Relaxed surfaces of Co4Ir3 (Immm)

Miller indices refer to the conventional cell with roughly a = 2.6 Å, b = 3.6 Å, c = 18.3 Å. A slab's termination, or an adsorbate's site, needn't be the most stable one. Unless it was free, the lattice is the bulk crystal's, which may come from another functional.

A (015) slab (24 Co and 18 Ir atoms), relaxed in r2SCAN:
42
Lattice="2.6553 0 0 0 25.7026 0 0 0 21.6537" pbc="T T F"
Co 1.328 11.24 7.298
Co 0 24.091 7.298
Ir 1.328 0.528 7.583
Ir 0 13.379 7.583
Co 0 2.706 7.949
Co 1.328 15.557 7.949
Ir 1.328 4.908 8.389
Ir 0 17.759 8.389
Co 0 7.072 8.667
Co 1.328 19.924 8.667
Ir 1.328 9.269 8.848
Ir 0 22.12 8.848
Co 0 11.473 9.304
Co 1.328 24.324 9.304
Co 0 0.77 9.724
Co 1.328 13.621 9.724
Ir 1.328 2.953 10.122
Ir 0 15.805 10.122
Co 0 5.171 10.63
Co 1.328 18.022 10.63
Ir 1.328 7.389 10.827
Ir 0 20.241 10.827
Co 0 9.608 11.024
Co 1.328 22.459 11.024
Ir 1.328 11.826 11.532
Ir 0 24.677 11.532
Co 1.328 1.158 11.93
Co 0 14.009 11.93
Co 0 3.306 12.349
Co 1.328 16.157 12.349
Ir 1.328 5.51 12.805
Ir 0 18.361 12.805
Co 0 7.706 12.987
Co 1.328 20.558 12.987
Ir 1.328 9.871 13.264
Ir 0 22.722 13.264
Co 0 12.073 13.704
Co 1.328 24.924 13.704
Ir 0 1.399 14.071
Ir 1.328 14.251 14.071
Co 1.328 3.539 14.356
Co 0 16.39 14.356

A (015) slab with H added as an adsorbate (48 Co, 1 H and 36 Ir atoms, net moment 0.3 μB), relaxed in r2SCAN with the first 44 atoms held:
85
Lattice="5.3107 0 0 0 25.7026 0 0 0 21.6537" pbc="T T F"
Co 1.328 11.24 6.048
Co 3.983 11.24 6.048
Co 0 24.091 6.048
Co 2.655 24.091 6.048
Ir 1.328 0.528 6.333
Ir 3.983 0.528 6.333
Ir 0 13.379 6.333
Ir 2.655 13.379 6.333
Co 0 2.706 6.699
Co 2.655 2.706 6.699
Co 1.328 15.557 6.699
Co 3.983 15.557 6.699
Ir 1.328 4.908 7.139
Ir 3.983 4.908 7.139
Ir 0 17.759 7.139
Ir 2.655 17.759 7.139
Co 0 7.072 7.417
Co 2.655 7.072 7.417
Co 1.328 19.924 7.417
Co 3.983 19.924 7.417
Ir 1.328 9.269 7.598
Ir 3.983 9.269 7.598
Ir 0 22.12 7.598
Ir 2.655 22.12 7.598
Co 0 11.473 8.054
Co 2.655 11.473 8.054
Co 1.328 24.324 8.054
Co 3.983 24.324 8.054
Co 0 0.77 8.474
Co 2.655 0.77 8.474
Co 1.328 13.621 8.474
Co 3.983 13.621 8.474
Ir 1.328 2.953 8.872
Ir 3.983 2.953 8.872
Ir 0 15.805 8.872
Ir 2.655 15.805 8.872
Co 0 5.171 9.38
Co 2.655 5.171 9.38
Co 1.328 18.022 9.38
Co 3.983 18.022 9.38
Ir 1.328 7.389 9.577
Ir 3.983 7.389 9.577
Ir 0 20.241 9.577
Ir 2.655 20.241 9.577
Co 0.001 9.609 9.774
Co 2.655 9.609 9.774
Co 1.328 22.46 9.794
Co 3.983 22.459 9.764
Ir 1.328 11.828 10.284
Ir 3.983 11.827 10.284
Ir 0 24.675 10.28
Ir 2.655 24.675 10.28
Co 1.328 1.163 10.682
Co 3.983 1.159 10.687
Co 2.658 14.012 10.68
Co 5.308 14.012 10.68
Co 2.659 3.308 11.099
Co 5.307 3.308 11.099
Co 1.328 16.156 11.098
Co 3.983 16.163 11.102
Ir 1.328 5.52 11.554
Ir 3.983 5.52 11.56
Ir 0.005 18.363 11.558
Ir 2.65 18.363 11.558
Co 2.658 7.711 11.735
Co 5.308 7.711 11.735
Co 3.983 20.546 11.723
Co 1.328 20.573 11.734
Ir 1.328 9.875 12.016
Ir 3.983 9.875 12.015
Ir 2.699 22.731 12.062
Ir 5.267 22.731 12.062
Co 1.328 24.949 12.446
Co 3.983 24.961 12.444
Co 2.656 12.079 12.456
Co 5.31 12.079 12.456
Ir 0.003 1.418 12.827
Ir 2.653 1.418 12.827
Ir 1.328 14.252 12.824
Ir 3.983 14.256 12.825
Co 1.328 3.561 13.108
Co 3.983 3.557 13.111
Co 0.005 16.394 13.107
Co 2.651 16.394 13.107
H 1.328 22.83 13.194

A (015) slab with H added as an adsorbate (48 Co, 1 H and 36 Ir atoms, net moment 0.1 μB), relaxed in r2SCAN with the first 44 atoms held:
85
Lattice="5.3107 0 0 0 25.7026 0 0 0 21.6537" pbc="T T F"
Co 1.328 11.24 6.048
Co 3.983 11.24 6.048
Co 0 24.091 6.048
Co 2.655 24.091 6.048
Ir 1.328 0.528 6.333
Ir 3.983 0.528 6.333
Ir 0 13.379 6.333
Ir 2.655 13.379 6.333
Co 0 2.706 6.699
Co 2.655 2.706 6.699
Co 1.328 15.557 6.699
Co 3.983 15.557 6.699
Ir 1.328 4.908 7.139
Ir 3.983 4.908 7.139
Ir 0 17.759 7.139
Ir 2.655 17.759 7.139
Co 0 7.072 7.417
Co 2.655 7.072 7.417
Co 1.328 19.924 7.417
Co 3.983 19.924 7.417
Ir 1.328 9.269 7.598
Ir 3.983 9.269 7.598
Ir 0 22.12 7.598
Ir 2.655 22.12 7.598
Co 0 11.473 8.054
Co 2.655 11.473 8.054
Co 1.328 24.324 8.054
Co 3.983 24.324 8.054
Co 0 0.77 8.474
Co 2.655 0.77 8.474
Co 1.328 13.621 8.474
Co 3.983 13.621 8.474
Ir 1.328 2.953 8.872
Ir 3.983 2.953 8.872
Ir 0 15.805 8.872
Ir 2.655 15.805 8.872
Co 0 5.171 9.38
Co 2.655 5.171 9.38
Co 1.328 18.022 9.38
Co 3.983 18.022 9.38
Ir 1.328 7.389 9.577
Ir 3.983 7.389 9.577
Ir 0 20.241 9.577
Ir 2.655 20.241 9.577
Co 2.664 9.608 9.775
Co 5.302 9.608 9.775
Co 1.328 22.46 9.775
Co 3.983 22.46 9.775
Ir 1.328 11.821 10.28
Ir 3.983 11.831 10.278
Ir 0 24.678 10.284
Ir 2.655 24.678 10.284
Co 1.328 1.16 10.681
Co 3.983 1.16 10.68
Co 0.032 14.003 10.687
Co 2.623 14.003 10.687
Co 0.001 3.31 11.1
Co 2.655 3.31 11.1
Co 1.328 16.16 11.107
Co 3.983 16.16 11.077
Ir 1.328 5.514 11.561
Ir 3.983 5.518 11.555
Ir 2.658 18.37 11.555
Ir 5.308 18.37 11.555
Co 0 7.711 11.735
Co 2.655 7.711 11.735
Co 1.328 20.559 11.735
Co 3.983 20.563 11.737
Ir 1.328 9.873 12.011
Ir 3.983 9.879 12.018
Ir 0 22.726 12.016
Ir 2.655 22.726 12.016
Co 0.008 12.085 12.441
Co 2.648 12.085 12.441
Co 1.328 24.931 12.455
Co 3.983 24.931 12.455
Ir 0 1.404 12.824
Ir 2.656 1.404 12.824
Ir 3.983 14.242 12.778
Ir 1.328 14.251 12.912
Co 1.328 3.543 13.107
Co 3.983 3.546 13.105
Co 2.698 16.416 13.125
Co 5.268 16.416 13.125
H 1.328 15.49 14.1

A (015) slab with H added as an adsorbate (48 Co, 1 H and 36 Ir atoms, net moment 0.3 μB), relaxed in r2SCAN with the first 44 atoms held:
85
Lattice="5.3107 0 0 0 25.7026 0 0 0 21.6537" pbc="T T F"
Co 1.328 11.24 6.048
Co 3.983 11.24 6.048
Co 0 24.091 6.048
Co 2.655 24.091 6.048
Ir 1.328 0.528 6.333
Ir 3.983 0.528 6.333
Ir 0 13.379 6.333
Ir 2.655 13.379 6.333
Co 0 2.706 6.699
Co 2.655 2.706 6.699
Co 1.328 15.557 6.699
Co 3.983 15.557 6.699
Ir 1.328 4.908 7.139
Ir 3.983 4.908 7.139
Ir 0 17.759 7.139
Ir 2.655 17.759 7.139
Co 0 7.072 7.417
Co 2.655 7.072 7.417
Co 1.328 19.924 7.417
Co 3.983 19.924 7.417
Ir 1.328 9.269 7.598
Ir 3.983 9.269 7.598
Ir 0 22.12 7.598
Ir 2.655 22.12 7.598
Co 0 11.473 8.054
Co 2.655 11.473 8.054
Co 1.328 24.324 8.054
Co 3.983 24.324 8.054
Co 0 0.77 8.474
Co 2.655 0.77 8.474
Co 1.328 13.621 8.474
Co 3.983 13.621 8.474
Ir 1.328 2.953 8.872
Ir 3.983 2.953 8.872
Ir 0 15.805 8.872
Ir 2.655 15.805 8.872
Co 0 5.171 9.38
Co 2.655 5.171 9.38
Co 1.328 18.022 9.38
Co 3.983 18.022 9.38
Ir 1.328 7.389 9.577
Ir 3.983 7.389 9.577
Ir 0 20.241 9.577
Ir 2.655 20.241 9.577
Co 0 9.609 9.775
Co 2.655 9.608 9.775
Co 1.328 22.462 9.767
Co 3.983 22.462 9.767
Ir 1.328 11.827 10.284
Ir 3.983 11.827 10.284
Ir 0 24.668 10.285
Ir 2.655 24.689 10.289
Co 1.293 1.164 10.677
Co 4.017 1.164 10.677
Co 0 14.01 10.68
Co 2.655 14.01 10.68
Co 0 3.317 11.093
Co 2.656 3.321 11.086
Co 1.328 16.154 11.099
Co 3.983 16.154 11.099
Ir 1.326 5.523 11.557
Ir 3.985 5.523 11.557
Ir 0 18.36 11.557
Ir 2.655 18.358 11.557
Co 0 7.714 11.735
Co 2.655 7.713 11.737
Co 1.329 20.546 11.737
Co 3.982 20.546 11.737
Ir 1.328 9.876 12.017
Ir 3.983 9.875 12.017
Ir 0 22.7 11.998
Ir 2.656 22.706 11.999
Co 0 12.078 12.455
Co 2.655 12.078 12.455
Co 1.353 24.893 12.493
Co 3.96 24.894 12.494
Ir 2.655 1.406 12.773
Ir 1.327 14.252 12.825
Ir 3.983 14.252 12.825
Ir 0 1.408 12.89
Co 1.329 3.538 13.087
Co 3.981 3.538 13.088
Co 0 16.392 13.106
Co 2.655 16.391 13.106
H 0.001 25.516 13.57
